Relaxed surfaces of CdPbAl3As5 (P1)

Miller indices refer to the conventional cell with roughly a = 5.9 Å, b = 7.2 Å, c = 13.2 Å, alpha = 90.0°, beta = 90.0°, gamma = 65.9°. A slab's termination, or an adsorbate's site, needn't be the most stable one. Unless it was free, the lattice is the bulk crystal's, which may come from another functional.

A (2-12) slab (30 Al, 50 As, 10 Cd and 10 Pb atoms), relaxed in r2SCAN with the first 20 atoms held:
100
Lattice="14.4151 0 0 4.7365 16.9629 0 0 0 22.9941" pbc="T T F"
As 6.111 6.047 11.359
As 8.532 9.154 11.397
As 15.584 9.488 11.36
As 3.684 12.597 11.413
Cd 8.343 16.898 11.447
Al 10.715 0.028 11.458
As 10.653 2.479 11.542
As 3.405 2.556 11.465
Pb 6.005 3.34 11.461
Cd 13.12 3.371 11.484
As 12.956 5.999 11.465
Al 8.471 6.702 11.537
Pb 15.55 6.78 11.473
Al 10.815 10.06 11.541
Al 3.528 10.159 11.471
Al 5.954 13.538 11.481
Al 13.114 13.568 11.458
As 13.124 16.05 11.523
As 10.836 12.575 11.635
As 5.895 15.988 11.633
As 8.595 9.492 6.858
As 3.627 12.897 6.886
As 3.298 2.513 7.149
As 5.729 6.159 7.093
As 15.187 9.566 7.1
As 10.824 12.692 7.082
As 5.939 16.111 7.114
As 12.821 5.937 7.193
As 10.619 2.6 7.293
As 13.056 16.105 7.267
Cd 5.596 3.597 7.683
Pb 8.157 7.018 7.719
Cd 15.141 7.006 7.729
Pb 3.201 10.415 7.733
Al 3.276 0.238 7.828
Al 10.632 10.368 7.83
Al 5.671 13.805 7.794
Al 10.377 0.274 7.888
Al 12.727 3.651 7.893
Al 12.885 13.759 7.907
Cd 7.299 10.034 9.185
Cd 16.803 13.47 9.245
As 7.326 2.402 9.279
As 14.465 2.728 9.309
Al 2.452 3.346 9.269
As 2.509 5.816 9.279
Al 4.811 6.721 9.325
Al 11.975 6.736 9.31
Al 14.311 10.172 9.329
As 9.696 16.246 9.282
Pb 14.362 0.036 9.392
Al 9.621 3.271 9.449
As 7.026 12.666 9.425
Pb 9.588 13.551 9.371
As 16.552 16.095 9.425
Al 12.083 16.896 9.393
As 11.993 9.245 9.489
As 14.287 12.64 9.497
As 9.692 5.789 9.599
As 4.797 9.2 9.555
As 9.745 15.884 13.447
As 14.597 2.374 13.462
As 9.6 5.812 13.532
Al 11.895 6.808 13.547
As 4.554 9.27 13.543
Pb 7.134 10.145 13.544
As 14.157 12.7 13.515
As 7.23 12.85 13.483
As 16.759 16.27 13.468
Al 9.597 3.315 13.607
Al 2.423 3.396 13.578
As 11.914 9.248 13.574
Pb 16.734 13.56 13.613
Al 4.724 16.871 13.632
As 7.292 2.355 13.705
As 2.394 5.846 13.717
Cd 4.952 6.642 13.72
Cd 14.44 10.064 13.745
Al 9.609 13.412 13.654
Al 12.031 16.775 13.688
Pb 3.334 0.168 15.113
Pb 12.896 3.592 15.12
Al 5.821 3.653 15.142
Al 8.108 6.868 15.147
Al 15.27 7.066 15.133
Al 10.373 10.289 15.088
Al 12.668 13.779 15.104
Al 3.124 10.346 15.21
Cd 10.329 0.149 15.273
Cd 5.531 13.692 15.301
As 3.599 2.784 15.686
As 13.05 6.204 15.673
As 10.6 12.619 15.739
As 10.504 2.721 15.827
As 5.667 16.265 15.834
As 8.299 9.226 15.855
As 12.776 16.041 15.881
As 6.114 5.857 16.006
As 15.575 9.249 16.021
As 17.658 12.637 15.991

A (2-12) slab (30 Al, 50 As, 10 Cd and 10 Pb atoms), relaxed in r2SCAN with the first 40 atoms held:
100
Lattice="14.4151 0 0 4.7365 16.9629 0 0 0 24.7921" pbc="T T F"
As 6.111 6.047 11.358
As 8.532 9.154 11.397
As 15.584 9.488 11.359
As 3.684 12.597 11.412
Cd 8.343 16.898 11.446
Al 10.715 0.028 11.458
As 10.653 2.479 11.542
As 3.405 2.556 11.465
Pb 6.005 3.34 11.46
Cd 13.12 3.371 11.483
As 12.956 5.999 11.464
Al 8.471 6.702 11.536
Pb 15.55 6.78 11.472
Al 10.815 10.06 11.54
Al 3.528 10.159 11.47
Al 5.954 13.538 11.481
Al 13.114 13.568 11.457
As 13.124 16.05 11.522
As 10.836 12.575 11.634
As 5.895 15.988 11.632
As 7.281 12.82 13.433
As 16.753 16.261 13.434
As 14.532 2.407 13.487
Al 9.547 3.378 13.531
Cd 4.775 6.708 13.521
Al 11.884 6.801 13.532
As 4.574 9.329 13.539
Pb 7.175 10.113 13.535
As 14.125 12.772 13.538
Pb 16.719 13.552 13.547
As 9.701 15.927 13.471
Al 19.113 16.932 13.544
Al 2.387 3.348 13.555
As 9.557 5.86 13.597
As 11.823 9.252 13.616
Cd 14.289 10.144 13.558
Al 9.64 13.475 13.61
Al 11.984 16.833 13.615
As 7.269 2.385 13.709
As 2.327 5.798 13.707
As 11.103 12.668 6.93
As 17.974 12.959 6.85
Pb 8.482 5.862 6.964
Pb 3.266 10.194 6.96
As 5.799 6.222 7.123
As 14.758 9.728 7.095
As 5.962 16.148 7.116
As 3.326 2.514 7.207
As 12.722 5.947 7.173
As 13.082 16.251 7.249
As 10.591 2.673 7.325
Cd 5.608 3.667 7.665
Cd 14.975 7.09 7.731
Al 12.504 10.832 7.724
Al 5.578 13.83 7.731
Al 12.978 13.934 7.845
Al 3.299 0.232 7.885
Al 10.398 0.357 7.931
Al 12.706 3.687 7.917
As 2.468 5.899 9.229
Cd 16.833 13.381 9.17
As 7.334 2.428 9.287
As 14.447 2.719 9.306
Al 2.423 3.403 9.279
Al 11.901 6.723 9.322
Al 4.843 6.762 9.303
As 7.021 12.723 9.35
Pb 9.685 13.429 9.271
As 9.722 16.164 9.286
Pb 14.344 0.015 9.377
As 4.454 9.201 9.408
As 16.524 16.072 9.427
Al 12.077 16.924 9.408
Al 9.63 3.362 9.513
As 11.97 9.254 9.528
Al 14.34 10.091 9.458
As 14.237 12.635 9.468
As 9.595 5.851 9.555
Cd 6.801 10.144 9.723
Pb 12.806 3.6 15.142
Al 5.759 3.691 15.109
Al 15.201 7.028 15.092
Al 10.318 10.322 15.131
Al 12.624 13.847 15.107
Pb 3.284 0.178 15.156
Cd 10.305 0.165 15.206
Al 8.017 6.896 15.165
Al 3.217 10.108 15.415
Cd 5.85 13.683 15.439
As 3.547 2.797 15.688
As 12.994 6.206 15.69
As 10.563 12.669 15.725
As 10.41 2.731 15.783
As 12.729 16.116 15.834
As 5.587 16.256 15.789
As 5.959 5.928 15.887
As 8.245 9.254 15.898
As 15.454 9.257 15.89
As 16.894 12.479 16.085
As 4.611 11.746 16.746

A (011) slab (24 Al, 40 As, 8 Cd and 8 Pb atoms), relaxed in r2SCAN with the first 30 atoms held:
80
Lattice="5.8858 0 0 -0.0187 29.3438 0 0 0 26.1686" pbc="T T F"
Al 5.883 1.133 11.016
Al 2.931 15.805 11.016
As 4.445 13.874 11.225
As 1.493 28.546 11.225
Pb 2.927 11.663 11.654
Pb 5.861 26.335 11.654
As 4.552 9.468 11.975
As 1.6 24.139 11.975
Al 2.923 7.594 12.179
Al 5.856 22.266 12.179
As 4.44 5.681 12.341
As 1.488 20.353 12.341
Pb 2.936 3.468 12.765
Pb 5.87 18.14 12.765
As 4.595 1.341 13.084
As 1.643 16.013 13.084
Cd 5.872 14.015 13.428
Cd 2.92 28.687 13.428
As 1.424 11.87 13.897
As 4.358 26.542 13.897
Al 0.069 9.821 14.035
Al 3.003 24.493 14.035
As 1.591 7.915 14.208
As 4.525 22.587 14.208
Cd 0.027 5.832 14.519
Cd 2.961 20.504 14.519
As 1.423 3.655 15.012
As 4.357 18.327 15.012
Al 0.001 1.655 15.149
Al 2.934 16.327 15.149
As 0.791 28.733 7.631
As 4.771 8.78 7.682
As 1.534 23.793 7.801
Cd 0.395 26.135 8.034
As 4.789 5.02 8.125
Cd 2.997 10.444 8.194
As 1.695 19.867 8.179
Al 3.5 6.95 8.664
Al 0.44 21.843 8.685
As 4.733 0.451 8.93
Cd 3.545 2.884 8.861
As 1.78 15.451 8.858
Cd 0.467 17.731 9.04
Al 2.782 28.228 9.185
As 4.056 26.079 9.523
As 1.116 11.413 9.554
Al 0.389 13.77 9.69
Al 2.882 23.952 9.812
Al 5.836 9.215 9.857
As 1.54 7.282 10.158
As 4.397 22.006 10.211
Al 0.007 5.241 10.291
Al 2.888 19.985 10.292
As 1.385 3.129 10.531
As 4.22 17.882 10.601
As 1.189 28.875 15.408
As 4.317 14.324 15.545
Al 2.961 12.282 15.825
Al 5.825 26.789 15.834
As 4.434 10.211 15.951
As 1.448 24.803 16.002
Al 2.945 8.239 16.268
Al 5.781 22.864 16.291
Al 3.363 3.91 16.431
As 0.99 20.688 16.469
As 4.229 6.129 16.68
Al 5.758 18.513 16.957
As 4.707 2.096 17.296
As 1.83 16.992 17.303
Pb 3.108 29.182 17.28
Al 0.457 10.404 17.446
Al 3.307 24.986 17.514
As 1.668 12.415 17.906
Pb 0.772 5.967 17.996
Pb 5.782 14.575 17.991
Pb 3.102 20.784 18.047
As 4.606 26.977 17.989
As 1.661 8.527 18.328
As 4.527 23.111 18.432
As 3.672 18.152 18.577

A (23-2) slab (30 Al, 50 As, 10 Cd and 10 Pb atoms), relaxed in r2SCAN with the first 20 atoms held:
100
Lattice="14.4252 0 0 4.7485 16.9512 0 0 0 23.0196" pbc="T T F"
As 9.599 0.77 11.359
As 4.674 4.236 11.391
Al 7.251 0.037 11.547
As 7.315 7.517 11.549
Pb 7.17 10.229 11.55
Al 14.541 10.194 11.539
Al 14.405 0.049 11.55
As 2.228 1.013 11.606
Cd 9.639 3.388 11.574
Al 2.323 3.474 11.555
As 12.17 4.084 11.574
Pb 12.04 6.789 11.558
Cd 4.764 6.862 11.586
As 14.628 7.718 11.598
As 16.851 11.091 11.589
Al 9.57 13.61 11.557
Al 16.923 13.598 11.593
As 11.851 14.537 11.621
As 9.715 11.171 11.652
As 4.747 14.555 11.66
As 9.484 11.077 7.015
As 4.639 14.473 6.994
As 2.352 0.588 7.074
As 12.033 14.121 7.056
As 9.964 0.68 7.229
As 5.036 4.075 7.182
As 7.464 7.719 7.302
As 16.913 11.024 7.309
As 12.382 4.246 7.372
As 14.547 7.623 7.354
Cd 2.649 3.108 7.751
Al 9.879 13.29 7.847
Cd 12.329 16.634 7.755
Pb 5.081 6.627 7.889
Al 7.496 10.087 7.888
Al 17.138 13.384 7.88
Al 4.965 16.679 7.874
Pb 9.964 3.232 7.954
Al 12.458 6.6 7.979
Al 14.854 9.96 7.996
As 10.744 7.647 9.3
Cd 10.645 10.309 9.285
As 5.823 11.071 9.333
Cd 5.789 13.748 9.315
Al 10.932 0.032 9.402
Pb 3.59 0.05 9.419
Al 5.911 3.427 9.395
Al 15.549 6.797 9.441
Al 8.414 6.861 9.431
Al 3.484 10.277 9.439
Pb 13.186 13.566 9.434
As 13.249 0.909 9.537
As 6.153 0.987 9.522
Al 13.373 3.427 9.519
As 15.629 4.353 9.545
As 3.364 7.818 9.548
As 8.399 14.28 9.508
As 8.196 4.412 9.578
As 13.257 10.863 9.553
As 15.77 14.499 9.565
As 13.136 11.021 13.431
As 8.262 14.48 13.479
Pb 10.908 0.009 13.627
As 6.063 0.718 13.6
As 13.437 1.013 13.597
Pb 6.003 3.427 13.648
As 15.602 4.352 13.607
As 15.68 14.262 13.638
Al 13.253 3.492 13.734
As 8.53 4.404 13.723
Al 15.679 6.849 13.734
Al 8.337 6.873 13.738
As 10.664 7.748 13.734
As 3.52 7.806 13.713
Al 10.784 10.207 13.683
Al 3.594 10.276 13.654
As 5.862 11.197 13.747
Al 5.918 13.678 13.658
Cd 3.448 0.168 13.843
Cd 13.1 13.66 13.828
Al 5.075 6.621 15.131
Al 2.596 3.234 15.234
Al 10.024 3.187 15.177
Al 17.375 13.478 15.154
Al 12.342 16.811 15.24
Al 5.193 16.859 15.249
Cd 12.355 6.512 15.32
Cd 7.563 9.902 15.317
Pb 14.797 9.98 15.272
Pb 9.928 13.406 15.314
As 12.171 3.97 15.849
As 7.232 7.377 15.837
As 17.165 11.138 15.845
As 5.025 14.49 15.837
As 9.698 0.872 15.92
As 4.708 4.299 15.879
As 9.959 10.829 15.929
As 14.726 7.432 15.95
As 2.372 1.02 16.139
As 12.148 14.593 16.18

A (-111) slab (24 Al, 40 As, 8 Cd and 8 Pb atoms), relaxed in r2SCAN with the first 30 atoms held:
80
Lattice="10.9939 0 0 4.7791 13.6105 0 0 0 27.9871" pbc="T T F"
Al 7.871 3.588 13.046
Al 3.954 4.987 13.033
Cd 11.052 6.335 12.994
Pb 7.12 7.71 13.005
Al 14.212 9.18 13.021
Al 10.34 10.513 13.034
Al 6.327 11.736 13.046
Cd 4.736 0.836 13.078
Pb 0.787 2.222 13.055
Al 13.39 13.049 13.081
As 5.55 3.253 13.733
As 11.894 8.722 13.69
As 9.238 1.71 13.843
As 4.558 7.264 13.768
As 8.02 10.137 13.934
As 4.035 11.341 13.917
As 2.35 0.226 14.009
As 1.731 4.588 13.997
As 8.691 5.717 13.972
As 11.154 12.611 13.99
Pb 5.515 3.112 16.445
Al 1.605 4.478 16.436
Al 8.682 5.877 16.424
Cd 4.786 7.225 16.384
Pb 11.848 8.6 16.395
Al 7.947 10.071 16.411
Al 4.075 11.404 16.424
Al 11.055 12.626 16.436
Al 2.345 0.329 16.471
Cd 9.465 1.726 16.468
As 11.778 11.444 7.382
As 9.615 12.111 7.352
As 6.945 7.96 8.761
Pb 7.01 1.298 9.063
Pb 13.27 6.836 9.115
Al 12.359 10.845 9.741
Al 8.786 12.073 9.709
Cd 6.31 5.716 9.941
Al 5.516 9.465 9.972
Al 3.135 2.677 10.213
Cd 15.602 13.428 10.185
As 11.707 2.354 10.257
Al 10.083 4.228 10.293
As 10.701 6.511 10.32
Al 8.809 8.133 10.322
As 4.565 0.79 10.382
As 14.113 9.17 10.501
As 7.799 3.631 10.588
As 3.828 4.945 10.559
As 6.462 11.638 10.553
As 13.112 13.008 10.642
As 10.12 10.242 10.671
As 5.618 9.645 17.01
As 10.299 4.169 17.202
As 2.962 2.601 17.309
As 6.458 5.443 17.313
As 12.757 11.05 17.338
As 8.784 12.24 17.277
As 4.924 13.521 17.335
As 2.433 6.61 17.434
As 9.063 8.102 17.414
As 7.03 1.127 17.459
Cd 3.686 3.761 19.486
Al 8.054 1.517 19.619
Al 6.628 5.462 19.721
As 7.967 7.724 19.685
Pb 5.712 9.517 19.709
Al 8.799 11.713 19.675
Al 4.929 12.949 19.679
Pb 10.185 4.805 19.835
Al 12.865 11.114 19.838
Al 2.721 6.986 19.906
As 7.986 3.653 20.847
Cd 10.32 8.555 20.753
As 14.215 9.221 20.798
As 13.825 13.261 20.786
As 6.698 11.816 20.907
As 4.514 5.582 20.986
As 10.686 11.084 21.006
As 11.718 6.383 21.292

A (100) slab (12 Al, 20 As, 4 Cd and 4 Pb atoms), relaxed in r2SCAN with the first 16 atoms held:
40
Lattice="7.1794 0 0 0.0677 13.1641 0 0 0 24.6899" pbc="T T F"
As 1.131 5.969 10.267
Al 4.819 2.597 10.456
Pb 3.673 6.594 10.973
As 0.1 9.874 11.046
As 5.869 0.577 11.377
Al 2.462 10.477 11.518
Pb 1.218 1.272 12.067
As 4.834 4.419 12.112
Cd 0.1 5.265 12.577
As 3.718 8.704 12.737
Al 6.122 9.295 13.195
As 2.446 12.262 13.191
Cd 4.893 13.088 13.706
As 1.303 3.319 13.851
As 0.21 7.395 14.108
Al 3.649 3.949 14.212
As 0.994 9.239 7.314
As 7.212 11.565 7.536
Cd 5.244 5.215 8.014
As 6.064 2.879 8.282
Al 3.154 9.367 8.351
Cd 1.948 12.913 8.597
As 4.875 7.623 8.671
Al 0.87 3.759 9.306
Al 0.089 8.129 9.34
As 3.784 11.273 9.605
As 2.517 2.045 9.708
Al 6.209 11.726 9.824
Al 2.465 7.933 14.778
As 6.326 11.142 14.797
As 4.965 2.179 15.285
Al 1.446 11.949 15.456
Al 0.214 2.519 15.837
As 3.393 5.826 15.751
Al 4.39 10.491 15.845
As 2.325 9.8 16.529
Pb 6.447 6.429 16.608
As 1.068 0.584 17.049
As 1.536 4.662 17.039
Pb 3.27 2.23 17.603

A (110) slab (12 Al, 20 As, 4 Cd and 4 Pb atoms), relaxed in r2SCAN with the first 16 atoms held:
40
Lattice="7.1769 0 0 0.0575 13.1641 0 0 0 24.6463" pbc="T T F"
As 4.768 0.618 10.233
Al 1.177 3.994 10.442
As 5.961 9.917 11.032
Cd 2.391 13.134 11.001
As 0.048 6.012 11.302
Al 3.585 9.342 11.595
As 1.288 2.144 12.057
Cd 4.811 5.313 12.067
Pb 5.931 1.32 12.579
As 2.335 11.132 12.697
Al 7.176 10.526 13.11
As 3.742 7.448 13.157
Pb 1.207 6.645 13.669
As 4.656 3.373 13.819
Al 2.351 2.649 14.198
As 5.916 12.317 14.202
As 5.003 10.536 7.397
As 5.871 8.188 7.661
Pb 1.98 1.715 7.838
Pb 3.434 6.732 7.849
As 7.173 3.578 8.321
Al 2.824 10.596 8.465
As 1.178 12.367 8.707
Al 5.136 2.84 9.312
Al 6.03 11.713 9.325
As 2.273 8.587 9.651
As 3.529 4.551 9.804
Al 7.038 8.074 9.843
Al 2.451 9.35 14.599
As 0.065 8.801 14.891
Al 3.621 11.922 14.869
As 0.91 4.345 15.342
Al 4.913 7.98 15.429
As 2.665 0.859 15.899
Al 5.6 3.918 16.001
Cd 6.912 0.719 16.208
As 3.788 9.97 16.432
Cd 2.781 5.318 16.751
As 5.127 6.13 17.049
As 4.71 1.867 17.278

A (101) slab (18 Al, 30 As, 6 Cd and 6 Pb atoms), relaxed in r2SCAN with the first 20 atoms held:
60
Lattice="7.1794 0 0 -2.3475 14.2227 0 0 0 28.5487" pbc="T T F"
Pb 3.673 3.077 12.178
Cd 2.478 10.091 12.191
As 4.834 0.633 12.412
As 3.704 7.793 12.508
Al -1.148 8.24 13.146
Cd 0.1 1.241 13.162
As 0.1 6.087 13.483
As -1.044 13.181 13.606
Al 2.462 6.467 14.147
Al 1.301 13.628 14.179
As 2.578 11.538 14.389
As 3.718 4.365 14.608
As -1.243 9.543 15.249
Al 4.887 11.762 15.158
Al 6.122 4.74 15.255
As 0.21 2.636 15.383
Al 2.493 2.95 16.234
Pb 1.285 9.926 16.15
As 3.547 0.733 16.256
As 2.446 7.489 16.371
Pb 2.304 5.613 7.144
As 2.185 2.875 7.242
As 1.295 9.485 7.317
Cd 0.566 11.79 7.947
As 6.08 0.843 8.301
Cd 4.478 2.882 8.433
As 4.82 7.894 8.428
Al 3.3 9.748 8.653
Al 1.073 1.648 9.061
Al -0.008 8.429 9.152
As 0.135 13.767 9.454
As 1.309 6.376 9.652
Al 2.55 13.952 10.099
As 3.518 11.624 10.229
Al 3.689 6.763 10.305
As 4.991 4.641 10.389
Pb -1.11 11.972 11.168
As 1.134 2.741 11.291
Al 0.109 4.964 11.252
As 0.022 9.505 11.377
Pb 6.092 1.012 17.084
Cd 4.858 8.157 17.235
As 6.11 5.833 17.352
As 4.892 12.794 17.405
Al 1.205 6.198 18.088
Cd 0.108 13.529 18.282
As 2.633 4.136 18.474
As 1.308 11.137 18.639
Al 5.091 4.637 19.169
Al 3.678 11.667 19.266
As 6.122 2.379 19.514
Al -0.021 9.325 19.591
As 4.789 9.493 19.565
Al 1.441 2.375 19.7
As 0.821 7.182 20.326
Al 4.781 0.54 20.522
As 2.354 0.447 20.739
As 5.994 5.902 21.161
As 3.906 13.059 21.252
Pb 3.862 7.72 21.481
